Relaxed structures: P-3m1 AgScSe2(0001) on F-43m GaAs(111)B

4 cells of AgScSe2(0001) on 4 of GaAs(111)B, with [1-210] along [10-1]; the film is strained by +2.8% and +2.8% in the plane and −2.1% along its normal. The learned potential PET-MAD placed the film on the substrate, for up to three pairs of terminations. DFT then relaxed up to 6 Å on each side of the interface, with the rest of the substrate held and the rest of the film rigid, and the same atoms of each slab alone.

The interface (16 Ag, 28 As, 28 Ga, 16 Sc and 32 Se atoms), relaxed in r2SCAN+rVV10:
120
Lattice="7.9899 0 0 -3.9949 6.9194 0 0 0 60.48" pbc="T T F"
Ga 3.992 2.481 6.648
Ga -2.154 5.673 6.648
Ga 2.153 5.671 6.644
As -0.003 0.291 6.732
As -1.746 3.308 6.73
As 1.741 3.31 6.729
As 0 6.915 6.792
Ga 0.002 0.004 9.213
Ga -1.991 3.454 9.213
Ga 1.993 3.455 9.21
Ga 0.003 6.918 9.288
As 1.993 1.155 10.077
As 6.001 1.155 10.078
As 0.002 4.604 10.077
As 3.996 4.611 10.067
Ga 1.998 1.153 12.514
Ga 5.992 1.153 12.514
Ga 0 4.613 12.514
Ga 3.995 4.613 12.514
As 0 2.307 13.33
As 3.995 2.307 13.33
As -1.998 5.766 13.33
As 1.998 5.766 13.33
Ga 0 2.307 15.776
Ga 3.995 2.307 15.776
Ga -1.998 5.766 15.776
Ga 1.998 5.766 15.776
As 0 0 16.592
As 3.995 0 16.592
As -1.997 3.46 16.592
As 1.997 3.46 16.592
Ga 0 0 19.038
Ga 3.995 0 19.038
Ga -1.997 3.46 19.038
Ga 1.997 3.46 19.038
As 1.998 1.153 19.853
As 5.992 1.153 19.853
As 0 4.613 19.853
As 3.995 4.613 19.853
Ga 1.998 1.153 22.3
Ga 5.992 1.153 22.3
Ga 0 4.613 22.3
Ga 3.995 4.613 22.3
As 0.019 2.301 23.132
As 3.985 2.313 23.114
As -2.003 5.77 23.093
As 2.012 5.753 23.132
Ga -2.118 5.839 25.535
Ga -0.075 2.163 25.602
Ga 4.051 2.277 25.575
Ga 2.087 5.909 25.6
As -1.983 3.504 26.292
As 1.981 3.474 26.3
As -0.028 6.89 26.292
As -3.978 6.913 26.691
Ag 3.96 0.018 28.75
Ag -2.019 3.51 28.75
Ga 2.025 3.457 28.718
Se 6.001 1.165 30.217
Se 2.003 1.272 30.155
Se 0.114 4.564 30.173
Se 3.908 4.575 30.154
Sc 7.96 0.034 31.604
Sc 4.077 0.063 31.737
Sc 5.994 3.384 31.736
Sc 2.034 3.456 31.841
Se -1.99 5.78 33.062
Se 0.008 2.287 33.223
Se 2.035 5.797 33.223
Se 4.026 2.308 33.282
Ag -1.941 3.454 34.927
Ag 2.054 3.454 34.927
Ag -3.939 6.913 34.927
Ag 0.056 6.913 34.927
Se 2.053 1.147 36.651
Se 6.048 1.147 36.651
Se 0.055 4.607 36.651
Se 4.05 4.607 36.651
Sc -1.941 3.452 38.154
Sc 2.054 3.452 38.154
Sc -3.938 6.912 38.154
Sc 0.057 6.912 38.154
Se 0.057 2.299 39.657
Se 4.052 2.299 39.657
Se -1.94 5.758 39.657
Se 2.055 5.758 39.657
Ag -1.941 3.454 41.38
Ag 2.054 3.454 41.38
Ag -3.939 6.913 41.38
Ag 0.056 6.913 41.38
Se 2.053 1.147 43.105
Se 6.048 1.147 43.105
Se 0.055 4.607 43.105
Se 4.05 4.607 43.105
Sc -1.941 3.452 44.607
Sc 2.054 3.452 44.607
Sc -3.938 6.912 44.607
Sc 0.057 6.912 44.607
Se 0.057 2.299 46.111
Se 4.052 2.299 46.111
Se -1.94 5.758 46.111
Se 2.055 5.758 46.111
Ag -1.941 3.454 47.834
Ag 2.054 3.454 47.834
Ag -3.939 6.913 47.834
Ag 0.056 6.913 47.834
Se 2.056 1.143 49.529
Se 4.053 4.603 49.529
Se 6.037 1.153 49.619
Se 0.045 4.613 49.619
Sc 2.089 3.426 50.991
Sc -3.903 6.885 50.991
Sc 4 0.017 51.128
Sc -1.992 3.477 51.128
Se 0.031 2.314 52.577
Se 4.064 2.29 52.567
Se -1.929 5.75 52.567
Se 2.028 5.774 52.577
Ag 2.06 3.452 53.846
Ag -3.933 6.912 53.846

The strained slab of P-3m1 AgScSe2(0001) alone (16 Ag, 16 Sc and 32 Se atoms), relaxed in r2SCAN+rVV10:
64
Lattice="7.9899 0 0 -3.9949 6.9194 0 0 0 38.4" pbc="T T F"
Ag 4.047 0.013 6.744
Ag -1.945 3.473 6.744
Se 6.09 1.14 8.013
Se 2.058 1.161 8.026
Se 0.097 4.6 8.013
Se 4.055 4.621 8.026
Sc 2.105 3.44 9.452
Sc -3.887 6.9 9.452
Sc 4.035 0.02 9.608
Sc -1.958 3.479 9.608
Se 0.081 2.302 10.983
Se 2.078 5.762 10.983
Se 4.057 2.313 11.067
Se -1.936 5.773 11.067
Ag -1.924 3.458 12.743
Ag 2.071 3.458 12.743
Ag -3.922 6.918 12.743
Ag 0.073 6.918 12.743
Se 2.07 1.151 14.468
Se 6.065 1.151 14.468
Se 0.072 4.611 14.468
Se 4.067 4.611 14.468
Sc -1.924 3.456 15.97
Sc 2.071 3.456 15.97
Sc -3.921 6.916 15.97
Sc 0.074 6.916 15.97
Se 0.074 2.303 17.474
Se 4.069 2.303 17.474
Se -1.923 5.763 17.474
Se 2.072 5.763 17.474
Ag -1.924 3.458 19.197
Ag 2.071 3.458 19.197
Ag -3.922 6.918 19.197
Ag 0.073 6.918 19.197
Se 2.07 1.151 20.921
Se 6.065 1.151 20.921
Se 0.072 4.611 20.921
Se 4.067 4.611 20.921
Sc -1.924 3.456 22.424
Sc 2.071 3.456 22.424
Sc -3.921 6.916 22.424
Sc 0.074 6.916 22.424
Se 0.074 2.303 23.927
Se 4.069 2.303 23.927
Se -1.923 5.763 23.927
Se 2.072 5.763 23.927
Ag -1.924 3.458 25.65
Ag 2.071 3.458 25.65
Ag -3.922 6.918 25.65
Ag 0.073 6.918 25.65
Se 2.073 1.147 27.346
Se 4.07 4.607 27.346
Se 6.054 1.157 27.436
Se 0.062 4.617 27.436
Sc 2.106 3.43 28.808
Sc -3.886 6.89 28.808
Sc 4.017 0.021 28.944
Sc -1.975 3.481 28.944
Se 0.048 2.319 30.393
Se 4.081 2.294 30.383
Se -1.911 5.754 30.383
Se 2.045 5.778 30.393
Ag 2.077 3.457 31.663
Ag -3.916 6.916 31.663

The interface (16 Ag, 28 As, 28 Ga, 16 Sc and 32 Se atoms), relaxed in r2SCAN+rVV10:
120
Lattice="7.9899 0 0 -3.9949 6.9194 0 0 0 64" pbc="T T F"
As -2.003 5.761 7.077
Ga -2.003 3.704 8.635
Ga -3.782 6.794 8.643
Ga -0.223 6.79 8.646
As 5.984 1.148 9.164
Ga 1.994 3.463 9.519
As 1.994 1.129 9.783
As -0.03 4.619 9.784
As 4.017 4.624 9.787
Ga 5.992 1.155 11.881
Ga 1.997 1.166 12.205
Ga 0.011 4.606 12.205
Ga 3.985 4.607 12.208
As 0 2.307 12.939
As 3.995 2.307 12.939
As -1.998 5.766 12.939
As 1.998 5.766 12.939
Ga 0 2.307 15.386
Ga 3.995 2.307 15.386
Ga -1.998 5.766 15.386
Ga 1.998 5.766 15.386
As 0 0 16.201
As 3.995 0 16.201
As -1.997 3.46 16.201
As 1.997 3.46 16.201
Ga 0 0 18.647
Ga 3.995 0 18.647
Ga -1.997 3.46 18.647
Ga 1.997 3.46 18.647
As 1.998 1.153 19.463
As 5.992 1.153 19.463
As 0 4.613 19.463
As 3.995 4.613 19.463
Ga 1.998 1.153 21.909
Ga 5.992 1.153 21.909
Ga 0 4.613 21.909
Ga 3.995 4.613 21.909
As 0 2.307 22.725
As 3.995 2.307 22.725
As -1.998 5.766 22.725
As 1.998 5.766 22.725
Ga -0.007 2.293 25.168
Ga 3.997 2.308 25.184
Ga -2.013 5.778 25.19
Ga 2.007 5.782 25.168
As 7.979 0.009 25.974
As -1.978 3.467 26.009
As 1.974 3.476 25.982
As 0.005 6.902 26.01
Ga 7.897 0.058 28.405
Ga 4.062 0.469 28.409
Ga 2.378 3.244 28.374
Ga 5.619 3.17 28.406
As 1.928 1.11 29.356
As 4.001 4.702 29.354
As 6.046 1.127 29.627
Ag 2.05 1.197 31.855
Ag 4.007 4.58 31.855
Se 0.057 2.299 33.312
Se 4.049 2.299 33.326
Se -1.959 5.769 33.316
Se 2.056 5.759 33.311
Sc 6.074 1.132 34.713
Sc 0.069 4.599 34.708
Sc 2.01 1.167 34.834
Sc 4.012 4.633 34.834
Se 0.034 0.006 36.341
Se -1.94 3.453 36.263
Se 2.031 3.466 36.334
Se 0.057 6.912 36.263
Ag 2.027 1.162 37.974
Ag 6.022 1.162 37.974
Ag 0.029 4.622 37.974
Ag 4.024 4.622 37.974
Se 0.028 2.315 39.698
Se 4.023 2.315 39.698
Se -1.969 5.775 39.698
Se 2.026 5.775 39.698
Sc 2.027 1.16 41.201
Sc 6.022 1.16 41.201
Sc 0.03 4.62 41.201
Sc 4.025 4.62 41.201
Se 0.03 0.007 42.705
Se 4.025 0.007 42.705
Se -1.967 3.467 42.705
Se 2.028 3.467 42.705
Ag 2.027 1.162 44.428
Ag 6.022 1.162 44.428
Ag 0.029 4.622 44.428
Ag 4.024 4.622 44.428
Se 0.028 2.315 46.152
Se 4.023 2.315 46.152
Se -1.969 5.775 46.152
Se 2.026 5.775 46.152
Sc 2.027 1.16 47.654
Sc 6.022 1.16 47.654
Sc 0.03 4.62 47.654
Sc 4.025 4.62 47.654
Se 0.03 0.007 49.158
Se 4.025 0.007 49.158
Se -1.967 3.467 49.158
Se 2.028 3.467 49.158
Ag 2.027 1.162 50.881
Ag 6.022 1.162 50.881
Ag 0.029 4.622 50.881
Ag 4.024 4.622 50.881
Se 0.031 2.311 52.576
Se 2.029 5.771 52.576
Se 4.013 2.321 52.667
Se -1.979 5.781 52.667
Sc 6.057 1.134 54.038
Sc 0.065 4.594 54.038
Sc 1.976 1.185 54.175
Sc 3.973 4.645 54.175
Se 3.999 0.023 55.624
Se -1.994 3.482 55.624
Se 2.04 3.458 55.614
Se -3.953 6.918 55.614
Ag 6.028 1.161 56.894
Ag 0.035 4.62 56.894
